Relaxed point defects in MoN2 (P-6m2)

Each is one defect in a periodic cell, named by the atoms that it adds and removes. Nearby atoms may have rearranged, and its site needn't be the most stable one. Unless it was free, the lattice is the bulk crystal's, which may come from another functional.

Nb in place of one Mo atom (Mo23N48Nb, charge -1), relaxed in r2SCAN:
72
Lattice="5.8117 0 -7.7522 -2.9058 5.0331 -7.7522 2.9058 5.0331 7.7522" pbc="T T T"
Mo 0.006 5.03 -11.63
Mo 2.913 5.033 -11.631
N 1.458 4.191 -10.392
N 4.363 4.196 -10.392
N 2.904 6.71 -10.392
N 1.462 4.191 -8.998
N 4.36 4.199 -8.998
N 2.901 6.705 -8.998
Mo 1.462 2.515 -7.754
Mo 4.361 2.532 -7.755
Nb -2.9 5.032 -7.754
Mo 0.021 5.028 -7.754
Mo 2.913 5.033 -7.755
Mo 1.455 7.548 -7.754
Mo 4.352 7.537 -7.754
N 2.909 1.677 -6.515
N 5.813 1.707 -6.501
N -1.423 4.178 -6.502
N 1.464 4.192 -6.511
N 4.36 4.2 -6.512
N 0.003 6.71 -6.514
N 2.903 6.705 -6.512
N 5.814 6.71 -6.514
N 4.333 9.21 -6.501
N 2.909 1.675 -5.12
N 5.812 1.692 -5.112
N -1.437 4.186 -5.111
N 1.459 4.193 -5.118
N 4.36 4.196 -5.119
N 0.002 6.709 -5.118
N 2.906 6.707 -5.118
N 5.813 6.711 -5.12
N 4.35 9.217 -5.112
Mo -1.444 2.515 -3.878
Mo 1.462 2.518 -3.88
Mo 4.363 2.518 -3.877
Mo 0.009 5.032 -3.876
Mo 2.913 5.032 -3.878
Mo 5.816 5.033 -3.88
Mo -1.45 7.549 -3.878
Mo 1.461 7.547 -3.879
Mo 4.363 7.548 -3.877
N 0.005 1.692 -2.645
N 2.907 1.676 -2.637
N 1.457 4.196 -2.638
N 4.358 4.192 -2.639
N 7.253 4.187 -2.644
N 0.003 6.711 -2.636
N 2.911 6.708 -2.637
N 5.814 6.709 -2.637
N 1.467 9.217 -2.644
N 0.003 1.706 -1.254
N 7.237 4.177 -1.255
N 1.482 9.21 -1.254
N 2.908 1.676 -1.242
N 1.458 4.199 -1.244
N 4.354 4.19 -1.246
N 0.002 6.709 -1.241
N 2.914 6.704 -1.244
N 5.813 6.709 -1.243
Mo 1.463 2.53 -0.002
Mo 0.007 5.036 -0.002
Mo 2.913 5.031 -0.001
Mo 5.802 5.027 -0.002
Mo 1.472 7.537 -0.001
N 1.457 4.2 1.242
N 4.356 4.19 1.243
N 2.915 6.705 1.242
N 1.453 4.195 2.635
N 4.359 4.19 2.636
N 2.912 6.709 2.635
Mo 2.912 5.032 3.875

Nb in place of one Mo atom (Mo23N48Nb, charge +1), relaxed in r2SCAN:
72
Lattice="5.8117 0 -7.7522 -2.9058 5.0331 -7.7522 2.9058 5.0331 7.7522" pbc="T T T"
Mo 2.92 5.044 -11.651
N 1.469 4.204 -10.395
N 4.369 4.212 -10.397
N 2.906 6.702 -10.385
N 1.476 4.207 -9.006
N 4.373 4.217 -9.008
N 2.901 6.713 -9.005
Mo 1.474 2.522 -7.753
Mo 4.356 2.553 -7.755
Mo 0.041 5.041 -7.756
Mo 2.922 5.04 -7.756
Mo 4.35 7.523 -7.752
N 2.916 1.686 -6.509
N 5.815 1.732 -6.505
N -1.375 4.155 -6.515
N 1.474 4.2 -6.509
N 4.377 4.212 -6.506
N 0.006 6.72 -6.508
N 2.902 6.711 -6.501
N 5.822 6.722 -6.506
N 4.298 9.188 -6.509
N 2.913 1.685 -5.122
N 5.814 1.707 -5.118
N -1.411 4.182 -5.132
N 1.468 4.198 -5.122
N 4.367 4.206 -5.12
N 0.008 6.72 -5.123
N 2.911 6.716 -5.119
N 5.822 6.717 -5.121
N 4.337 9.213 -5.125
Mo 2.915 0.008 -3.877
Mo -1.441 2.523 -3.877
Mo 1.464 2.524 -3.877
Mo 4.368 2.526 -3.879
Mo 0.018 5.046 -3.881
Mo 2.918 5.04 -3.876
Mo 5.821 5.04 -3.871
Mo 1.466 7.546 -3.875
Mo 4.374 7.552 -3.878
N 0.005 1.714 -2.635
N 2.916 1.686 -2.634
N 1.461 4.202 -2.635
N 4.36 4.199 -2.634
N 7.248 4.179 -2.628
N 0.01 6.719 -2.629
N 2.926 6.719 -2.63
N 5.821 6.719 -2.629
N 1.492 9.21 -2.624
N 0.002 1.745 -1.249
N 2.914 1.69 -1.247
N 1.459 4.206 -1.248
N 4.349 4.197 -1.243
N 7.21 4.159 -1.24
N 0.009 6.727 -1.245
N 2.934 6.722 -1.249
N 5.82 6.719 -1.242
N 1.531 9.189 -1.241
Nb 0.007 0.024 -0.005
Mo 1.472 2.545 -0.001
Mo 4.364 2.519 0
Mo 0.016 5.047 0
Mo 2.911 5.041 0.003
Mo 5.79 5.036 0.002
Mo 1.487 7.522 0.002
N 1.462 4.205 1.251
N 4.348 4.197 1.251
N 2.934 6.714 1.253
N 1.463 4.203 2.641
N 4.355 4.197 2.644
N 2.922 6.706 2.636
Mo 1.459 2.521 3.876
Mo 2.915 5.04 3.898

Nb in place of one Mo atom (Mo53N108Nb, atomic moments summing to 0.9 μB), relaxed in r2SCAN:
162
Lattice="-5.8117 10.0661 -3.8761 11.6234 5.0331 0 8.7175 -5.0331 -7.7522" pbc="T T T"
N 4.39 4.177 -10.374
N 7.272 4.191 -10.383
N 10.171 4.192 -10.384
N 5.814 6.711 -10.387
N 8.716 6.709 -10.385
N 11.618 6.705 -10.383
N 14.529 6.707 -10.387
N 10.16 9.225 -10.383
N 13.046 9.21 -10.373
N 7.264 -0.829 -8.997
N 5.814 1.678 -8.994
N 8.718 1.681 -8.995
N 11.624 1.681 -8.995
N 14.528 1.679 -8.995
N 4.373 4.187 -8.988
N 7.268 4.194 -8.993
N 10.17 4.195 -8.994
N 13.076 4.196 -8.994
N 15.982 4.196 -8.995
N 0 6.71 -8.997
N 2.905 6.731 -8.989
N 5.811 6.712 -8.996
N 8.716 6.71 -8.994
N 11.62 6.709 -8.992
N 14.529 6.711 -8.995
N 7.262 9.228 -8.994
N 10.165 9.225 -8.993
N 13.061 9.22 -8.986
Mo 7.259 -2.499 -7.753
Mo 10.176 -2.499 -7.752
Mo 13.077 -2.517 -7.752
Mo 5.812 0.003 -7.752
Mo 8.719 0.005 -7.752
Mo 11.624 0.005 -7.753
Mo 14.524 -0.002 -7.753
Mo 17.416 -0.005 -7.752
Mo 7.265 2.517 -7.751
Mo 10.171 2.517 -7.752
Mo 13.077 2.517 -7.753
Mo 15.982 2.516 -7.753
Mo 2.906 5.033 -7.752
Mo 8.719 5.032 -7.751
Mo 11.624 5.032 -7.751
Mo 14.53 5.033 -7.752
Mo 7.265 7.549 -7.752
Mo 10.169 7.548 -7.752
Mo 1.452 7.552 -7.75
Mo 5.812 10.067 -7.751
Mo 8.717 10.064 -7.753
Mo 4.361 2.515 -7.75
Mo 5.815 5.032 -7.749
Mo 13.075 7.546 -7.749
Mo 4.36 7.552 -7.749
Mo 11.62 10.064 -7.749
N 8.717 -3.316 -6.499
N 7.264 -0.83 -6.508
N 10.172 -0.83 -6.507
N 13.074 -0.838 -6.509
N 2.907 1.678 -6.51
N 5.812 1.679 -6.509
N 8.717 1.681 -6.509
N 11.624 1.679 -6.509
N 14.529 1.678 -6.511
N 17.433 1.678 -6.512
N 1.453 4.194 -6.51
N 4.358 4.194 -6.51
N 7.265 4.194 -6.509
N 10.171 4.194 -6.509
N 13.078 4.195 -6.509
N 15.983 4.195 -6.511
N 0 6.711 -6.51
N 2.906 6.713 -6.511
N 5.813 6.712 -6.51
N 8.717 6.711 -6.509
N 11.623 6.709 -6.508
N 1.453 9.228 -6.509
N 4.358 9.229 -6.508
N 7.265 9.227 -6.509
N 10.168 9.226 -6.51
N 5.812 11.743 -6.508
N 8.721 11.743 -6.512
N 4.36 -0.839 -5.12
N 7.265 -0.834 -5.117
N 10.17 -0.833 -5.117
N 2.907 1.679 -5.119
N 5.811 1.679 -5.118
N 8.716 1.679 -5.119
N 11.623 1.678 -5.118
N 14.529 1.677 -5.12
N 1.453 4.196 -5.12
N 4.357 4.194 -5.119
N 7.262 4.194 -5.119
N 10.17 4.194 -5.118
N 13.077 4.194 -5.119
N 0.001 6.71 -5.12
N 2.906 6.712 -5.12
N 5.812 6.712 -5.119
N 8.716 6.712 -5.118
N 11.623 6.711 -5.117
N -4.328 9.21 -5.13
N -1.445 9.224 -5.122
N 1.454 9.226 -5.119
N 4.358 9.228 -5.117
N 7.265 9.227 -5.118
N 10.171 9.227 -5.119
N 2.899 11.738 -5.119
N 5.811 11.74 -5.117
N 8.723 11.739 -5.121
Mo 4.36 -2.518 -3.878
Mo 2.91 -0.001 -3.88
Mo 5.813 -0.001 -3.876
Mo 8.717 0.001 -3.875
Mo 1.454 2.518 -3.878
Mo 4.36 2.516 -3.875
Mo 7.264 2.516 -3.876
Mo 10.168 2.514 -3.878
Mo 13.078 2.514 -3.879
Mo 0.002 5.033 -3.877
Mo 2.907 5.035 -3.877
Mo 5.81 5.032 -3.877
Mo 8.714 5.031 -3.879
Mo 11.624 5.031 -3.876
Mo -1.449 7.547 -3.877
Mo 1.453 7.548 -3.876
Mo 4.36 7.548 -3.876
Mo 7.266 7.549 -3.876
Mo 10.17 7.55 -3.878
Mo -2.887 10.061 -3.877
Mo 0.003 10.062 -3.875
Mo 2.904 10.062 -3.875
Mo 5.813 10.063 -3.875
Mo 8.721 10.063 -3.877
Mo 1.45 12.58 -3.875
Mo 4.348 12.568 -3.876
Mo 7.275 12.568 -3.876
Nb 5.81 15.096 -3.876
N 4.363 -0.841 -2.636
N 2.907 1.678 -2.633
N 5.811 1.677 -2.633
N 8.714 1.677 -2.634
N -1.451 4.197 -2.635
N 1.454 4.199 -2.636
N 4.357 4.195 -2.634
N 7.26 4.193 -2.635
N 10.155 4.187 -2.641
N 13.093 4.187 -2.641
N -2.899 6.706 -2.632
N 0.002 6.711 -2.634
N 2.907 6.712 -2.634
N 5.812 6.711 -2.634
N 8.717 6.71 -2.633
N 11.624 6.728 -2.64
N 4.359 9.227 -2.633
N 7.267 9.227 -2.634
N -0.001 1.717 -1.253
N 10.139 4.178 -1.255
N 2.907 1.679 -1.241
N 5.81 1.676 -1.242
N 1.454 4.204 -1.245
N 4.356 4.195 -1.243
N 7.254 4.192 -1.245
N 8.715 6.711 -1.241

One interstitial H atom (HMo14N28), relaxed in r2SCAN with the lattice free:
43
Lattice="5.8401 5.0577 0 1.46 -7.5865 0 0 0 -7.7499" pbc="T T T"
N 1.456 -5.896 -6.537
N 2.927 -3.374 -6.538
N 5.845 -3.372 -6.538
N 1.464 -0.855 -6.537
N 4.384 -0.846 -6.538
N 2.935 1.689 -6.537
N 5.845 1.684 -6.535
N 1.436 -5.883 -5.155
N 2.926 -3.364 -5.15
N 5.836 -3.378 -5.15
N 1.463 -0.879 -5.155
N 4.393 -0.85 -5.15
N 2.956 1.699 -5.155
N 5.845 1.684 -5.144
Mo 2.927 -5.019 -3.904
Mo 1.466 -2.54 -3.904
Mo 4.385 -2.531 -3.904
Mo 7.269 -2.549 -3.904
Mo 2.959 -0.024 -3.904
Mo 5.836 0.001 -3.904
H 1.465 0.841 -3.904
Mo 4.392 2.533 -3.904
N 1.436 -5.883 -2.653
N 2.926 -3.364 -2.658
N 5.836 -3.378 -2.658
N 1.463 -0.879 -2.653
N 4.393 -0.85 -2.658
N 2.956 1.699 -2.653
N 5.845 1.684 -2.664
N 1.456 -5.896 -1.271
N 2.927 -3.374 -1.269
N 5.845 -3.372 -1.269
N 1.464 -0.855 -1.271
N 4.384 -0.846 -1.269
N 2.935 1.689 -1.271
N 5.845 1.684 -1.273
Mo 2.927 -5.059 -0.029
Mo 1.465 -2.536 -0.029
Mo 4.385 -2.531 -0.029
Mo 0.004 0 -0.029
Mo 2.924 -0.003 -0.029
Mo 5.841 0.001 -0.029
Mo 4.39 2.529 -0.029
